Relaxed structures: Fddd RuAl2(111) on F-43m ZnTe(110)

5 cells of RuAl2(111) on 4 of ZnTe(110), with [2-1-1] along [1-1-2]; the film is strained by −1.4% and −4.9% in the plane and +2.3% along its normal. The learned potential PET-MAD placed the film on the substrate, for up to three pairs of terminations. DFT then relaxed up to 6 Å on each side of the interface, with the rest of the substrate held and the rest of the film rigid, and the same atoms of each slab alone.

The interface (120 Al, 60 Ru, 36 Te and 36 Zn atoms), relaxed in r2SCAN+rVV10:
252
Lattice="4.303 6.0853 0 -12.909 6.0853 0 0 0 56" pbc="T T F"
Te -6.458 4.4 7.42
Te -2.155 4.4 7.42
Te 2.148 4.4 7.42
Te -6.458 10.485 7.42
Zn -8.611 5.62 8.148
Zn -4.308 5.62 8.148
Zn -0.005 5.62 8.148
Zn -8.611 11.705 8.148
Zn -6.456 3.059 9.681
Zn -2.153 3.059 9.681
Zn 2.15 3.059 9.681
Zn -6.456 9.144 9.681
Te -0.003 1.528 9.786
Te -8.609 7.613 9.786
Te -4.306 7.614 9.786
Te -0.003 7.614 9.786
Te -6.454 4.547 11.889
Te -2.151 4.547 11.889
Te 2.152 4.547 11.889
Zn -8.605 6.075 11.933
Zn -4.302 6.075 11.933
Zn 0.001 6.075 11.933
Te -6.454 10.633 11.889
Zn -8.605 12.16 11.933
Te 0 1.521 14.055
Zn -6.454 3.043 14.055
Zn -2.151 3.043 14.055
Zn 2.152 3.043 14.055
Te -8.606 7.607 14.055
Te -4.303 7.607 14.055
Te 0 7.607 14.055
Zn -6.455 9.128 14.055
Zn 0 0 16.207
Te -6.455 4.564 16.207
Te -2.152 4.564 16.207
Te 2.151 4.564 16.207
Zn -8.606 6.085 16.207
Zn -4.303 6.085 16.207
Zn 0 6.085 16.207
Te -6.455 10.649 16.207
Te 0 1.521 18.358
Zn -6.454 3.043 18.358
Zn -2.151 3.043 18.358
Zn 2.152 3.043 18.358
Te -8.606 7.607 18.358
Te -4.303 7.607 18.358
Te 0 7.607 18.358
Zn -6.455 9.128 18.358
Te 2.123 4.603 20.433
Te -6.426 4.559 20.465
Te -2.202 4.596 20.453
Zn -8.544 6.1 20.547
Zn -0.04 6.092 20.533
Te -6.402 10.692 20.464
Zn -8.586 12.135 20.502
Zn -4.343 6.188 20.601
Zn -2.175 2.824 22.333
Zn -10.805 9.047 22.43
Zn -2.234 8.944 22.473
Zn -6.294 9.17 22.579
Te -0.012 1.409 22.703
Te -8.547 7.76 22.697
Te -0.033 7.514 22.762
Te -4.316 7.497 22.854
Te -6.688 4.839 24.235
Te -1.928 4.308 24.56
Te 2.109 4.403 24.638
Te -6.281 11.008 24.596
Zn 0.023 6.083 25.158
Zn 0.217 0.508 25.333
Zn -4.423 4.682 25.427
Zn -8.667 7.855 25.374
Al 1.703 2.539 26.588
Al 1.731 7.236 26.739
Al -6.875 9.584 26.702
Al -6.884 4.653 26.786
Al -2.567 5.917 26.776
Al -0.856 3.596 27.268
Al -9.441 10.846 27.313
Al -9.454 5.919 27.382
Al -5.119 7.197 27.451
Al -0.775 8.476 27.452
Ru -0.325 1.198 27.725
Ru -0.33 6.083 27.849
Ru -8.942 8.416 27.786
Ru -4.622 4.832 27.933
Ru -4.638 9.625 27.988
Ru -2.918 2.449 28.835
Ru 1.367 3.668 28.782
Ru -7.26 6.049 28.829
Ru -2.93 7.321 28.817
Ru -7.249 10.938 28.794
Al -10.969 7.303 28.977
Al -6.628 3.633 29.134
Al -2.292 4.859 29.098
Al 1.992 6.077 29.051
Al -6.688 8.488 29.078
Al -0.676 2.587 29.888
Al -9.306 9.88 29.894
Al -9.328 5.017 29.955
Al -5.011 6.238 29.974
Al -0.682 7.449 29.952
Al -0.035 0.136 30.394
Al -4.337 3.793 30.421
Al -0.025 5.008 30.405
Al -8.697 7.431 30.396
Al -4.37 8.659 30.422
Al -2.651 1.405 31.229
Al 1.633 2.612 31.213
Al -2.668 6.273 31.243
Al -6.992 9.926 31.234
Al -6.989 5.058 31.253
Ru -2.112 3.855 31.612
Ru 2.185 5.064 31.607
Ru -10.739 6.284 31.624
Ru -6.441 7.503 31.621
Ru -2.128 8.718 31.626
Ru -0.419 1.512 32.514
Ru -4.722 5.163 32.514
Ru -0.419 6.38 32.514
Ru -9.025 8.815 32.514
Ru -4.722 10.032 32.514
Al -4.183 2.733 32.852
Al 0.12 3.95 32.852
Al -8.486 6.385 32.852
Al -4.183 7.602 32.852
Al -8.486 11.253 32.852
Al -6.801 4.017 33.724
Al -2.498 5.234 33.724
Al 1.805 6.451 33.724
Al -11.104 7.668 33.724
Al -6.801 8.885 33.724
Al -1.869 2.792 34.158
Al 2.434 4.009 34.158
Al -10.475 5.226 34.158
Al -6.172 6.443 34.158
Al -1.869 7.66 34.158
Al -0.185 0.422 35.03
Al -4.488 4.073 35.03
Al -0.185 5.29 35.03
Al -8.791 7.724 35.03
Al -4.488 8.941 35.03
Ru 0.356 2.862 35.368
Ru -8.25 5.296 35.368
Ru -3.947 6.513 35.368
Ru 0.355 7.73 35.368
Ru -8.25 10.164 35.368
Ru -2.252 4.153 36.274
Ru 2.051 5.37 36.274
Ru -10.858 6.588 36.274
Ru -6.555 7.805 36.274
Ru -2.252 9.022 36.274
Al -1.713 1.723 36.612
Al -6.016 5.375 36.612
Al -1.713 6.592 36.612
Al -10.319 9.026 36.612
Al -6.016 10.243 36.612
Al -4.331 3.006 37.485
Al -0.028 4.224 37.485
Al -8.634 6.658 37.485
Al -4.331 7.875 37.485
Al -8.634 11.526 37.485
Al 0.601 1.782 37.918
Al -8.005 4.216 37.918
Al -3.702 5.433 37.918
Al 0.601 6.65 37.918
Al -8.005 9.084 37.918
Al -2.018 3.063 38.791
Al 2.285 4.28 38.791
Al -10.624 5.497 38.791
Al -6.321 6.714 38.791
Al -2.018 7.931 38.791
Ru -5.781 4.286 39.129
Ru -1.477 5.503 39.129
Ru 2.825 6.72 39.129
Ru -10.084 7.937 39.129
Ru -5.78 9.154 39.129
Ru -4.085 1.926 40.035
Ru 0.218 3.143 40.035
Ru -8.388 5.577 40.035
Ru -4.085 6.795 40.035
Ru -8.388 10.446 40.035
Al -3.546 4.364 40.373
Al 0.757 5.582 40.373
Al -12.152 6.799 40.373
Al -7.849 8.016 40.373
Al -3.546 9.233 40.373
Al -1.861 1.996 41.245
Al -6.164 5.648 41.245
Al -1.861 6.865 41.245
Al -10.467 9.299 41.245
Al -6.164 10.516 41.245
Al -5.535 3.206 41.679
Al -1.232 4.423 41.679
Al 3.071 5.64 41.679
Al -9.838 6.857 41.679
Al -5.535 8.074 41.679
Al 0.452 2.053 42.551
Al -8.154 4.487 42.551
Al -3.851 5.704 42.551
Al 0.452 6.921 42.551
Al -8.154 9.355 42.551
Ru -3.311 3.276 42.889
Ru 0.992 4.493 42.889
Ru -11.917 5.71 42.889
Ru -7.614 6.927 42.889
Ru -3.311 8.144 42.889
Ru -1.599 0.94 43.764
Ru -5.902 4.591 43.764
Ru -1.599 5.808 43.764
Ru -10.205 8.242 43.764
Ru -5.902 9.459 43.764
Al -1.051 3.382 44.159
Al 3.253 4.599 44.159
Al -9.656 5.816 44.159
Al -5.353 7.033 44.159
Al -1.051 8.25 44.159
Al 0.642 1.011 44.989
Al -3.661 4.662 44.989
Al 0.642 5.879 44.989
Al -7.964 8.313 44.989
Al -3.661 9.53 44.989
Al -3.026 2.218 45.472
Al 1.277 3.435 45.472
Al -7.329 5.869 45.472
Al -3.026 7.086 45.472
Al -7.329 10.737 45.472
Al -5.676 3.599 46.289
Al -1.373 4.816 46.289
Al 2.93 6.033 46.289
Al -9.979 7.25 46.289
Al -5.676 8.467 46.289
Ru -0.772 2.356 46.569
Ru -9.378 4.79 46.569
Ru -5.075 6.007 46.569
Ru -0.772 7.224 46.569
Ru -9.378 9.658 46.569
Ru -3.358 3.611 47.525
Ru 0.945 4.828 47.525
Ru -11.964 6.045 47.525
Ru -7.661 7.262 47.525
Ru -3.358 8.479 47.525
Al 1.371 2.421 48.033
Al -7.235 4.855 48.033
Al -2.932 6.072 48.033
Al 1.371 7.289 48.033
Al -7.235 9.723 48.033
Al -5.433 2.622 48.619
Al -1.13 3.839 48.619
Al 3.173 5.056 48.619
Al -9.736 6.273 48.619
Al -5.433 7.49 48.619

The strained slab of Fddd RuAl2(111) alone (120 Al and 60 Ru atoms), relaxed in r2SCAN+rVV10:
180
Lattice="4.303 6.0853 0 -12.909 6.0853 0 0 0 35.84" pbc="T T F"
Al -6.888 4.516 6.974
Al -2.585 5.733 6.974
Al 1.718 6.95 6.974
Al -11.191 8.167 6.974
Al -6.888 9.384 6.974
Al -0.741 3.537 7.57
Al -9.347 5.971 7.57
Al -5.044 7.188 7.57
Al -0.741 8.405 7.57
Al -9.347 10.84 7.57
Ru -0.353 1.124 8.088
Ru -4.656 4.775 8.088
Ru -0.353 5.992 8.088
Ru -8.959 8.427 8.088
Ru -4.656 9.644 8.088
Ru -2.93 2.394 9.016
Ru 1.373 3.611 9.016
Ru -7.233 6.045 9.016
Ru -2.93 7.262 9.016
Ru -7.233 10.913 9.016
Al -6.629 3.577 9.323
Al -2.326 4.794 9.323
Al 1.977 6.011 9.323
Al -10.932 7.228 9.323
Al -6.629 8.445 9.323
Al -0.69 2.553 10.132
Al -9.296 4.987 10.132
Al -4.993 6.204 10.132
Al -0.69 7.421 10.132
Al -9.296 9.855 10.132
Al -0.04 0.104 10.627
Al -4.343 3.755 10.627
Al -0.04 4.972 10.627
Al -8.646 7.406 10.627
Al -4.343 8.623 10.627
Al -2.657 1.38 11.455
Al 1.646 2.597 11.455
Al -6.96 5.031 11.455
Al -2.657 6.248 11.455
Al -6.96 9.899 11.455
Ru -2.107 3.823 11.838
Ru 2.196 5.04 11.838
Ru -10.713 6.257 11.838
Ru -6.41 7.474 11.838
Ru -2.107 8.691 11.838
Ru -0.398 1.488 12.733
Ru -4.701 5.139 12.733
Ru -0.398 6.356 12.733
Ru -9.004 8.79 12.733
Ru -4.701 10.007 12.733
Al -4.162 2.709 13.07
Al 0.141 3.926 13.07
Al -8.465 6.36 13.07
Al -4.162 7.577 13.07
Al -8.465 11.228 13.07
Al -6.78 3.992 13.943
Al -2.477 5.209 13.943
Al 1.826 6.426 13.943
Al -11.083 7.643 13.943
Al -6.78 8.86 13.943
Al -1.849 2.767 14.377
Al 2.454 3.984 14.377
Al -10.455 5.201 14.377
Al -6.152 6.418 14.377
Al -1.849 7.635 14.377
Al -0.164 0.397 15.249
Al -4.467 4.048 15.249
Al -0.164 5.265 15.249
Al -8.77 7.699 15.249
Al -4.467 8.916 15.249
Ru 0.376 2.837 15.587
Ru -8.23 5.271 15.587
Ru -3.927 6.488 15.587
Ru 0.376 7.705 15.587
Ru -8.23 10.139 15.587
Ru -2.231 4.129 16.493
Ru 2.072 5.346 16.493
Ru -10.837 6.563 16.493
Ru -6.534 7.78 16.493
Ru -2.231 8.997 16.493
Al -1.692 1.699 16.831
Al -5.995 5.35 16.831
Al -1.692 6.567 16.831
Al -10.298 9.001 16.831
Al -5.995 10.218 16.831
Al -4.311 2.982 17.704
Al -0.007 4.199 17.704
Al -8.614 6.633 17.704
Al -4.311 7.85 17.704
Al -8.614 11.501 17.704
Al 0.621 1.757 18.137
Al -7.985 4.191 18.137
Al -3.682 5.408 18.137
Al 0.621 6.625 18.137
Al -7.985 9.06 18.137
Al -1.997 3.038 19.01
Al 2.306 4.255 19.01
Al -10.603 5.472 19.01
Al -6.3 6.689 19.01
Al -1.997 7.906 19.01
Ru -5.76 4.261 19.348
Ru -1.457 5.478 19.348
Ru 2.846 6.695 19.348
Ru -10.063 7.912 19.348
Ru -5.76 9.129 19.348
Ru 0.239 3.119 20.254
Ru -8.367 5.553 20.254
Ru -4.064 6.77 20.254
Ru 0.239 7.987 20.254
Ru -8.367 10.421 20.254
Al -3.525 4.34 20.592
Al 0.778 5.557 20.592
Al -12.131 6.774 20.592
Al -7.828 7.991 20.592
Al -3.525 9.208 20.592
Al -1.841 1.972 21.464
Al -6.144 5.623 21.464
Al -1.841 6.84 21.464
Al -10.447 9.274 21.464
Al -6.143 10.491 21.464
Al -5.515 3.181 21.898
Al -1.212 4.398 21.898
Al 3.091 5.615 21.898
Al -9.818 6.832 21.898
Al -5.515 8.05 21.898
Al 0.473 2.028 22.77
Al -8.133 4.462 22.77
Al -3.83 5.679 22.77
Al 0.473 6.896 22.77
Al -8.133 9.331 22.77
Ru -3.29 3.251 23.108
Ru 1.013 4.468 23.108
Ru -11.896 5.685 23.108
Ru -7.593 6.902 23.108
Ru -3.29 8.119 23.108
Ru -1.578 0.915 23.983
Ru -5.881 4.566 23.983
Ru -1.578 5.783 23.983
Ru -10.184 8.218 23.983
Ru -5.881 9.435 23.983
Al -1.03 3.357 24.378
Al -9.636 5.791 24.378
Al -5.333 7.008 24.378
Al -1.03 8.225 24.378
Al -9.636 10.659 24.378
Al 0.663 0.986 25.207
Al -3.64 4.637 25.207
Al 0.663 5.854 25.207
Al -7.943 8.288 25.207
Al -3.64 9.505 25.207
Al -3.005 2.193 25.691
Al 1.298 3.41 25.691
Al -7.308 5.844 25.691
Al -3.005 7.061 25.691
Al -7.308 10.713 25.691
Al -5.656 3.574 26.508
Al -1.353 4.791 26.508
Al 2.95 6.008 26.508
Al -9.959 7.226 26.508
Al -5.655 8.443 26.508
Ru -0.751 2.331 26.788
Ru -9.357 4.765 26.788
Ru -5.054 5.982 26.788
Ru -0.751 7.199 26.788
Ru -9.357 9.633 26.788
Ru -3.337 3.586 27.744
Ru 0.966 4.803 27.744
Ru -11.943 6.02 27.744
Ru -7.64 7.237 27.744
Ru -3.337 8.455 27.744
Al 1.392 2.396 28.252
Al -7.214 4.83 28.252
Al -2.911 6.047 28.252
Al 1.392 7.264 28.252
Al -7.214 9.699 28.252
Al -5.412 2.597 28.838
Al -1.109 3.814 28.838
Al 3.194 5.031 28.838
Al -9.715 6.248 28.838
Al -5.412 7.465 28.838
